Relaxed structures: GaAs0.9375P0.0625/Al0.875Ga0.125As0.875P0.125 on GaAs(001)

Each layer is strained to the substrate's lattice, and an alloy is one quasirandom cell.

A superlattice of the two layers (Al21As43Ga27P5), relaxed in r2SCAN:
96
Lattice="7.9917 0 0 0 7.9917 0 0 0 33.7484" pbc="T T T"
Ga 4.005 4.04 0.651
Ga 7.983 3.998 0.687
Ga 3.997 7.948 0.664
Ga -0.001 7.99 0.701
As 2.006 4.003 2.078
As 5.986 4.003 2.095
As 2.006 7.985 2.095
As 5.986 7.985 2.098
Ga 2.005 2 3.499
Ga 5.987 1.998 3.504
Ga 1.998 5.992 3.507
Ga 5.993 5.994 3.512
As 0.001 1.999 4.919
As 3.995 1.999 4.92
As 0.001 5.993 4.918
As 3.994 5.993 4.919
Ga 3.995 0 6.328
Ga 0 4.003 6.338
Ga 3.995 3.996 6.33
Ga 0 7.985 6.337
As 2.004 4.004 7.747
As 5.987 4.004 7.747
As 2.004 7.983 7.747
As 5.987 7.983 7.747
Ga 2 1.998 9.142
Ga 5.991 1.999 9.144
Ga 2.043 5.994 9.181
Ga 5.948 5.993 9.182
As 0.001 1.999 10.552
As 3.994 1.999 10.552
As 0.001 5.993 10.551
P 3.994 5.993 10.551
Ga 3.993 4.041 11.924
Ga 3.995 7.946 11.919
Ga 0.002 3.998 11.964
Ga 0 7.99 11.958
As 5.985 7.985 13.35
As 2.008 4.003 13.37
As 5.984 4.003 13.353
As 2.006 7.985 13.352
Ga 2.005 1.988 14.774
Ga 5.987 1.996 14.761
Ga 1.997 6.005 14.783
Ga 5.994 5.996 14.77
As 4.004 1.992 16.189
As 7.984 1.989 16.189
As 4.004 5.999 16.188
As 7.984 6.003 16.19
Al 3.999 3.995 17.587
Al 7.988 4.002 17.588
Ga 4.038 7.991 17.618
Al 7.946 7.985 17.627
As 2.003 4.005 18.998
As 5.989 4.004 19.001
As 2.001 7.983 18.998
P 5.988 7.983 19.001
Al 2.002 1.997 20.393
Al 5.99 1.955 20.357
Al 2.042 5.996 20.428
Al 5.952 6.036 20.391
As 4.004 1.992 21.791
As 7.984 1.991 21.787
P 4.005 6.001 21.786
As 7.984 6.001 21.782
Al 4.003 4.041 23.159
Al 7.985 4 23.195
Al 3.997 7.948 23.167
Al 0 7.988 23.203
As 2.007 3.998 24.598
As 5.984 4.002 24.6
As 2.007 7.989 24.597
As 5.985 7.986 24.599
Al 2.003 1.99 26.023
Al 5.989 1.996 26.01
Ga 1.998 6.001 26.026
Al 5.996 5.996 26.014
As 4.003 1.992 27.435
As 7.985 1.989 27.438
As 4.006 5.996 27.435
As 7.983 6.001 27.438
Al 3.997 3.994 28.838
Al 7.991 4.001 28.842
Ga 4.036 7.99 28.866
Al 7.949 7.985 28.876
As 2.002 7.982 30.25
P 5.988 7.982 30.248
As 2.004 4.005 30.252
As 5.988 4.006 30.253
Al 2.002 1.995 31.643
Al 5.99 1.954 31.603
Al 5.95 6.038 31.642
Al 2.044 5.997 31.68
As 4.006 1.99 33.031
As 7.982 1.989 33.028
P 4.006 6.003 33.031
As 7.983 6.004 33.026
